Relaxed structures: In0.4375Ga0.5625As/In0.3125Al0.5625Ga0.125As on In0.25Ga0.75As(001)

Each layer is strained to the substrate's lattice, and an alloy is one quasirandom cell.

Bulk In0.3125Al0.5625Ga0.125As, strained in its (001) plane (9 Al, 16 As, 2 Ga and 5 In atoms), relaxed in r2SCAN+rVV10:
32
Lattice="8.1459 0 0 0 8.1459 0 0 0 11.6513" pbc="T T T"
In 0.009 4.109 0.727
In 4.066 4.105 0.722
In 0.006 8.11 0.733
Al 4.071 8.111 0.726
As 6.011 8.032 2.207
As 2.135 0.001 2.274
As 6.11 4.178 2.298
As 2.038 4.071 2.365
Al 2.051 2.02 3.719
In 6.096 2.012 3.72
Al 2.053 6.125 3.713
Al 6.096 6.127 3.718
As 4.086 6.112 5.124
As 8.136 6.131 5.101
As 0.095 2.027 5.208
As 3.975 2.033 5.232
Al 4.074 4.101 6.55
Ga 8.143 4.107 6.555
Al 4.075 8.117 6.554
Al 8.143 8.122 6.557
As 2.051 4.179 7.923
As 2.038 8.035 7.899
As 6.092 4.076 7.983
As 6.106 8.143 7.96
In 2.057 2.022 9.389
Ga 6.09 2.022 9.392
Al 2.052 6.124 9.392
Al 6.092 6.124 9.391
As 0.009 6.111 10.721
As 8.051 2.037 10.834
As 4.06 6.207 10.811
As 4.167 1.94 10.923

A superlattice of the two layers (13 Al, 48 As, 16 Ga and 19 In atoms), relaxed in r2SCAN:
96
Lattice="8.1459 0 0 0 8.1459 0 0 0 35.239" pbc="T T T"
Ga 4.064 4.107 0.794
In 8.141 4.114 0.763
Ga 4.064 8.113 0.85
In 8.143 8.11 0.827
As 6.016 0.004 2.341
As 6.006 4.074 2.281
As 2.128 4.173 2.253
As 2.12 8.043 2.316
Ga 6.05 2.062 3.716
Ga 2.085 6.084 3.747
Ga 6.06 6.089 3.703
In 2.076 2.058 3.763
As 8.132 6.025 5.046
As 8.02 2.131 5.157
As 4.087 6.104 5.176
As 4.185 2.036 5.287
Ga 4.105 4.106 6.607
Ga 8.094 4.114 6.582
Ga 4.115 8.108 6.613
In 8.102 8.115 6.611
As 2.035 4.078 7.917
As 2.143 0.005 8.021
As 6.09 4.178 8.044
As 5.999 8.043 8.149
In 2.106 2.073 9.584
In 6.055 2.067 9.589
In 2.092 6.081 9.582
Ga 6.05 6.08 9.585
As 8.037 6.09 10.969
As 0.006 2.056 11.088
As 4.181 6.08 11.174
As 4.084 2.058 11.294
Ga 4.117 8.109 12.601
In 8.099 8.108 12.589
Ga 4.116 4.105 12.653
In 8.098 4.113 12.652
As 2.131 8.038 14.004
As 2.141 4.179 14.068
As 5.997 4.073 14.218
As 6.012 8.144 14.156
In 2.091 2.013 15.513
Ga 2.097 6.134 15.511
Ga 6.041 2.012 15.585
Ga 6.051 6.132 15.576
As 0.028 6.119 16.832
As 8.064 2.032 16.941
As 4.042 6.211 17.011
As 4.142 1.934 17.121
In 0.02 4.11 18.489
In 4.054 4.106 18.547
In 0.018 8.112 18.506
Al 4.059 8.112 18.561
As 6.028 8.025 19.993
As 2.119 -0.001 20.085
As 6.128 4.176 20.077
As 2.02 4.069 20.168
Al 2.046 2.02 21.519
In 6.105 2.009 21.498
Al 2.047 6.122 21.511
Al 6.104 6.12 21.501
As 4.091 6.11 22.903
As 8.134 6.128 22.89
As 0.092 2.024 22.997
As 3.983 2.033 23.011
Al 4.079 4.1 24.328
Ga 8.145 4.105 24.334
Al 4.079 8.116 24.333
Al 8.144 8.12 24.337
As 2.052 4.178 25.695
As 2.038 8.034 25.67
As 6.113 8.141 25.735
As 6.099 4.076 25.757
In 2.051 2.022 27.158
Ga 6.104 2.022 27.16
Al 2.047 6.122 27.159
Al 6.104 6.123 27.16
As 0.014 6.107 28.505
As 8.055 2.041 28.619
As 4.065 6.206 28.553
As 4.172 1.942 28.667
In 4.072 4.107 30.107
Al 4.079 8.111 30.105
In 0.012 4.111 30.177
In 0.013 8.111 30.168
As 5.989 8.031 31.605
As 2.174 0.001 31.667
As 6.083 4.179 31.718
As 2.078 4.07 31.778
Al 2.103 2.009 33.118
In 6.048 2.002 33.125
Al 2.098 6.135 33.109
Al 6.055 6.137 33.124
As 8.144 6.144 34.375
As 0.105 2.009 34.491
As 4.082 6.127 34.602
As 3.973 2.02 34.714
